Relaxed structures: Cd3Zn2Se3STe

A uniaxial stress strained Cd3Zn2Se3STe along [010]. Positive strain is tensile. Indices refer to the conventional cell of the ordered crystal (Cm). The atoms and the rest of the lattice relaxed, so that the only stress is the imposed one.

Cd3Zn2Se3STe (Cm), relaxed in HSE12s (our DFT code):
{"group": "Cm", "cell": {"a": 22.148, "b": 4.225, "c": 5.948, "beta": 105.49}, "sites": [["Cd", "2a", 0.0044, 0, 0.0101], ["Cd", "2a", 0.113, 0.5, 0.5655], ["Cd", "2a", 0.3869, 0, 0.3599], ["S", "2a", 0.1099, 0, 0.3185], ["Se", "2a", 0.2064, 0.5, 0.9534], ["Se", "2a", 0.2896, 0, 0.5372], ["Se", "2a", 0.3923, 0.5, 0.0989], ["Te", "2a", 0.0016, 0.5, 0.7048], ["Zn", "2a", 0.1997, 0, 0.1778], ["Zn", "2a", 0.2961, 0.5, 0.7735]]}

Cd3Zn2Se3STe (Cm), relaxed in rev-vdW-DF2 (CP2K):
{"group": "Cm", "cell": {"a": 22.387, "b": 4.259, "c": 5.964, "beta": 105.39}, "sites": [["Cd", "2a", 0.0047, 0, 0.0095], ["Cd", "2a", 0.1146, 0.5, 0.5694], ["Cd", "2a", 0.386, 0, 0.3577], ["S", "2a", 0.1105, 0, 0.3186], ["Se", "2a", 0.2074, 0.5, 0.9592], ["Se", "2a", 0.2888, 0, 0.5382], ["Se", "2a", 0.3919, 0.5, 0.094], ["Te", "2a", 0.0018, 0.5, 0.7002], ["Zn", "2a", 0.1991, 0, 0.1803], ["Zn", "2a", 0.295, 0.5, 0.7723]]}

Cd3Zn2Se3STe (Cm), -1% uniaxial strain along [010], relaxed in HSE06 (our DFT code):
{"group": "Cm", "cell": {"a": 22.164, "b": 4.184, "c": 5.987, "beta": 105.58}, "sites": [["Cd", "2a", 0.0045, 0, 0.0109], ["Cd", "2a", 0.113, 0.5, 0.5673], ["Cd", "2a", 0.3867, 0, 0.3609], ["S", "2a", 0.11, 0, 0.3177], ["Se", "2a", 0.2066, 0.5, 0.953], ["Se", "2a", 0.2894, 0, 0.5365], ["Se", "2a", 0.3923, 0.5, 0.0977], ["Te", "2a", 0.0015, 0.5, 0.7034], ["Zn", "2a", 0.1997, 0, 0.1782], ["Zn", "2a", 0.2962, 0.5, 0.774]]}

Cd3Zn2Se3STe (Cm), -1% uniaxial strain along [010], relaxed in PBEsol (our DFT code):
{"group": "Cm", "cell": {"a": 21.927, "b": 4.135, "c": 5.916, "beta": 105.57}, "sites": [["Cd", "2a", 0.0046, 0, 0.0127], ["Cd", "2a", 0.1134, 0.5, 0.5679], ["Cd", "2a", 0.3863, 0, 0.3613], ["S", "2a", 0.1104, 0, 0.3173], ["Se", "2a", 0.2071, 0.5, 0.9546], ["Se", "2a", 0.2888, 0, 0.5368], ["Se", "2a", 0.3921, 0.5, 0.0962], ["Te", "2a", 0.0015, 0.5, 0.7022], ["Zn", "2a", 0.1997, 0, 0.1774], ["Zn", "2a", 0.296, 0.5, 0.7731]]}

Cd3Zn2Se3STe (Cm), -1% uniaxial strain along [010], relaxed in r2SCAN (our DFT code):
{"group": "Cm", "cell": {"a": 22.133, "b": 4.169, "c": 5.955, "beta": 105.51}, "sites": [["Cd", "2a", 0.0044, 0, 0.0125], ["Cd", "2a", 0.1138, 0.5, 0.5682], ["Cd", "2a", 0.3861, 0, 0.361], ["S", "2a", 0.1106, 0, 0.3162], ["Se", "2a", 0.2072, 0.5, 0.9555], ["Se", "2a", 0.2888, 0, 0.5376], ["Se", "2a", 0.3917, 0.5, 0.095], ["Te", "2a", 0.0016, 0.5, 0.7013], ["Zn", "2a", 0.2, 0, 0.1786], ["Zn", "2a", 0.2958, 0.5, 0.7738]]}

Cd3Zn2Se3STe (Cm), -1% uniaxial strain along [010], relaxed in rev-vdW-DF2 (CP2K):
{"group": "Cm", "cell": {"a": 22.39, "b": 4.216, "c": 6.005, "beta": 105.5}, "sites": [["Cd", "2a", 0.0047, 0, 0.0109], ["Cd", "2a", 0.1146, 0.5, 0.5706], ["Cd", "2a", 0.3861, 0, 0.3592], ["S", "2a", 0.1106, 0, 0.3177], ["Se", "2a", 0.2074, 0.5, 0.9582], ["Se", "2a", 0.2887, 0, 0.537], ["Se", "2a", 0.3919, 0.5, 0.0932], ["Te", "2a", 0.0019, 0.5, 0.6999], ["Zn", "2a", 0.1991, 0, 0.1804], ["Zn", "2a", 0.295, 0.5, 0.7725]]}

Cd3Zn2Se3STe (Cm), +1% uniaxial strain along [010], relaxed in HSE06 (our DFT code):
{"group": "Cm", "cell": {"a": 22.151, "b": 4.268, "c": 5.912, "beta": 105.39}, "sites": [["Cd", "2a", 0.0045, 0, 0.0084], ["Cd", "2a", 0.113, 0.5, 0.5645], ["Cd", "2a", 0.3868, 0, 0.3584], ["S", "2a", 0.11, 0, 0.3192], ["Se", "2a", 0.2064, 0.5, 0.9548], ["Se", "2a", 0.2896, 0, 0.5386], ["Se", "2a", 0.3923, 0.5, 0.0994], ["Te", "2a", 0.0016, 0.5, 0.7049], ["Zn", "2a", 0.1998, 0, 0.1781], ["Zn", "2a", 0.296, 0.5, 0.7734]]}

Cd3Zn2Se3STe (Cm), +1% uniaxial strain along [010], relaxed in PBEsol (our DFT code):
{"group": "Cm", "cell": {"a": 21.914, "b": 4.219, "c": 5.839, "beta": 105.38}, "sites": [["Cd", "2a", 0.0047, 0, 0.0101], ["Cd", "2a", 0.1135, 0.5, 0.565], ["Cd", "2a", 0.3863, 0, 0.3586], ["S", "2a", 0.1103, 0, 0.3191], ["Se", "2a", 0.2069, 0.5, 0.9566], ["Se", "2a", 0.289, 0, 0.5393], ["Se", "2a", 0.3922, 0.5, 0.0979], ["Te", "2a", 0.0015, 0.5, 0.7034], ["Zn", "2a", 0.1998, 0, 0.1772], ["Zn", "2a", 0.2959, 0.5, 0.7723]]}

Cd3Zn2Se3STe (Cm), +1% uniaxial strain along [010], relaxed in r2SCAN (our DFT code):
{"group": "Cm", "cell": {"a": 22.125, "b": 4.253, "c": 5.876, "beta": 105.31}, "sites": [["Cd", "2a", 0.0044, 0, 0.01], ["Cd", "2a", 0.1138, 0.5, 0.5653], ["Cd", "2a", 0.3861, 0, 0.3583], ["S", "2a", 0.1106, 0, 0.3179], ["Se", "2a", 0.207, 0.5, 0.9574], ["Se", "2a", 0.289, 0, 0.5399], ["Se", "2a", 0.3917, 0.5, 0.0966], ["Te", "2a", 0.0016, 0.5, 0.7025], ["Zn", "2a", 0.2001, 0, 0.1785], ["Zn", "2a", 0.2956, 0.5, 0.7732]]}

Cd3Zn2Se3STe (Cm), +1% uniaxial strain along [010], relaxed in rev-vdW-DF2 (CP2K):
{"group": "Cm", "cell": {"a": 22.383, "b": 4.302, "c": 5.923, "beta": 105.29}, "sites": [["Cd", "2a", 0.0048, 0, 0.0083], ["Cd", "2a", 0.1146, 0.5, 0.5683], ["Cd", "2a", 0.386, 0, 0.356], ["S", "2a", 0.1105, 0, 0.3195], ["Se", "2a", 0.2073, 0.5, 0.9603], ["Se", "2a", 0.2889, 0, 0.5394], ["Se", "2a", 0.392, 0.5, 0.0947], ["Te", "2a", 0.0018, 0.5, 0.7007], ["Zn", "2a", 0.1992, 0, 0.1803], ["Zn", "2a", 0.295, 0.5, 0.7721]]}

Cd3Zn2Se3STe (Cm), +2% uniaxial strain along [010], relaxed in HSE06 (our DFT code):
{"group": "Cm", "cell": {"a": 22.146, "b": 4.311, "c": 5.873, "beta": 105.3}, "sites": [["Cd", "2a", 0.0045, 0, 0.0071], ["Cd", "2a", 0.113, 0.5, 0.5632], ["Cd", "2a", 0.3868, 0, 0.3571], ["S", "2a", 0.1099, 0, 0.32], ["Se", "2a", 0.2063, 0.5, 0.9556], ["Se", "2a", 0.2897, 0, 0.5397], ["Se", "2a", 0.3923, 0.5, 0.1002], ["Te", "2a", 0.0016, 0.5, 0.7055], ["Zn", "2a", 0.1999, 0, 0.1781], ["Zn", "2a", 0.2959, 0.5, 0.7732]]}

Cd3Zn2Se3STe (Cm), +2% uniaxial strain along [010], relaxed in PBEsol (our DFT code):
{"group": "Cm", "cell": {"a": 21.909, "b": 4.261, "c": 5.799, "beta": 105.27}, "sites": [["Cd", "2a", 0.0047, 0, 0.0088], ["Cd", "2a", 0.1135, 0.5, 0.5636], ["Cd", "2a", 0.3863, 0, 0.3572], ["S", "2a", 0.1103, 0, 0.3199], ["Se", "2a", 0.2068, 0.5, 0.9576], ["Se", "2a", 0.2891, 0, 0.5405], ["Se", "2a", 0.3922, 0.5, 0.0987], ["Te", "2a", 0.0015, 0.5, 0.704], ["Zn", "2a", 0.1999, 0, 0.1772], ["Zn", "2a", 0.2958, 0.5, 0.7721]]}

Cd3Zn2Se3STe (Cm), +2% uniaxial strain along [010], relaxed in r2SCAN (our DFT code):
{"group": "Cm", "cell": {"a": 22.123, "b": 4.295, "c": 5.835, "beta": 105.21}, "sites": [["Cd", "2a", 0.0045, 0, 0.0087], ["Cd", "2a", 0.1138, 0.5, 0.5639], ["Cd", "2a", 0.3861, 0, 0.357], ["S", "2a", 0.1106, 0, 0.3187], ["Se", "2a", 0.2069, 0.5, 0.9583], ["Se", "2a", 0.2891, 0, 0.541], ["Se", "2a", 0.3918, 0.5, 0.0974], ["Te", "2a", 0.0016, 0.5, 0.7031], ["Zn", "2a", 0.2002, 0, 0.1786], ["Zn", "2a", 0.2955, 0.5, 0.773]]}

Cd3Zn2Se3STe (Cm), +2% uniaxial strain along [010], relaxed in HSE12s (our DFT code):
{"group": "Cm", "cell": {"a": 22.137, "b": 4.31, "c": 5.871, "beta": 105.3}, "sites": [["Cd", "2a", 0.0044, 0, 0.0076], ["Cd", "2a", 0.113, 0.5, 0.5628], ["Cd", "2a", 0.3869, 0, 0.3572], ["S", "2a", 0.1099, 0, 0.3201], ["Se", "2a", 0.2063, 0.5, 0.9551], ["Se", "2a", 0.2898, 0, 0.5393], ["Se", "2a", 0.3924, 0.5, 0.1005], ["Te", "2a", 0.0016, 0.5, 0.706], ["Zn", "2a", 0.1998, 0, 0.1778], ["Zn", "2a", 0.296, 0.5, 0.773]]}

Cd3Zn2Se3STe (Cm), +2% uniaxial strain along [010], relaxed in rev-vdW-DF2 (CP2K):
{"group": "Cm", "cell": {"a": 22.378, "b": 4.344, "c": 5.883, "beta": 105.19}, "sites": [["Cd", "2a", 0.0048, 0, 0.0069], ["Cd", "2a", 0.1147, 0.5, 0.567], ["Cd", "2a", 0.3859, 0, 0.3544], ["S", "2a", 0.1104, 0, 0.3204], ["Se", "2a", 0.2072, 0.5, 0.9614], ["Se", "2a", 0.289, 0, 0.5406], ["Se", "2a", 0.392, 0.5, 0.0955], ["Te", "2a", 0.0018, 0.5, 0.7011], ["Zn", "2a", 0.1992, 0, 0.1803], ["Zn", "2a", 0.295, 0.5, 0.772]]}

Cd3Zn2Se3STe (Cm), +2% uniaxial strain along [010], other dimensions held, relaxed in HSE06 (our DFT code):
{"group": "Cm", "cell": {"a": 22.157, "b": 4.311, "c": 5.95, "beta": 105.49}, "sites": [["Cd", "2a", 0.0045, 0, 0.0062], ["Cd", "2a", 0.1129, 0.5, 0.5632], ["Cd", "2a", 0.3869, 0, 0.357], ["S", "2a", 0.1099, 0, 0.32], ["Se", "2a", 0.2062, 0.5, 0.9549], ["Se", "2a", 0.2898, 0, 0.5393], ["Se", "2a", 0.3924, 0.5, 0.1006], ["Te", "2a", 0.0016, 0.5, 0.7063], ["Zn", "2a", 0.1999, 0, 0.1787], ["Zn", "2a", 0.2959, 0.5, 0.7736]]}

Cd3Zn2Se3STe (Cm), +2% uniaxial strain along [010], other dimensions held, relaxed in PBEsol (our DFT code):
{"group": "Cm", "cell": {"a": 21.92, "b": 4.261, "c": 5.878, "beta": 105.48}, "sites": [["Cd", "2a", 0.0046, 0, 0.0079], ["Cd", "2a", 0.1133, 0.5, 0.5635], ["Cd", "2a", 0.3864, 0, 0.3571], ["S", "2a", 0.1103, 0, 0.3199], ["Se", "2a", 0.2067, 0.5, 0.9568], ["Se", "2a", 0.2893, 0, 0.54], ["Se", "2a", 0.3922, 0.5, 0.0992], ["Te", "2a", 0.0016, 0.5, 0.705], ["Zn", "2a", 0.1999, 0, 0.1778], ["Zn", "2a", 0.2957, 0.5, 0.7725]]}

Cd3Zn2Se3STe (Cm), +2% uniaxial strain along [010], other dimensions held, relaxed in r2SCAN (our DFT code):
{"group": "Cm", "cell": {"a": 22.13, "b": 4.295, "c": 5.916, "beta": 105.42}, "sites": [["Cd", "2a", 0.0044, 0, 0.0076], ["Cd", "2a", 0.1137, 0.5, 0.5639], ["Cd", "2a", 0.3862, 0, 0.3568], ["S", "2a", 0.1105, 0, 0.3187], ["Se", "2a", 0.2068, 0.5, 0.9576], ["Se", "2a", 0.2892, 0, 0.5406], ["Se", "2a", 0.3918, 0.5, 0.0979], ["Te", "2a", 0.0016, 0.5, 0.7039], ["Zn", "2a", 0.2002, 0, 0.1792], ["Zn", "2a", 0.2955, 0.5, 0.7735]]}

Cd3Zn2Se3STe (Cm), +2% uniaxial strain along [010], other dimensions held, relaxed in rev-vdW-DF2 (CP2K):
{"group": "Cm", "cell": {"a": 22.388, "b": 4.344, "c": 5.964, "beta": 105.4}, "sites": [["Cd", "2a", 0.0048, 0, 0.0064], ["Cd", "2a", 0.1145, 0.5, 0.5668], ["Cd", "2a", 0.3861, 0, 0.3546], ["S", "2a", 0.1104, 0, 0.3203], ["Se", "2a", 0.2071, 0.5, 0.9603], ["Se", "2a", 0.2891, 0, 0.54], ["Se", "2a", 0.392, 0.5, 0.0962], ["Te", "2a", 0.0018, 0.5, 0.7025], ["Zn", "2a", 0.1992, 0, 0.1803], ["Zn", "2a", 0.295, 0.5, 0.7722]]}
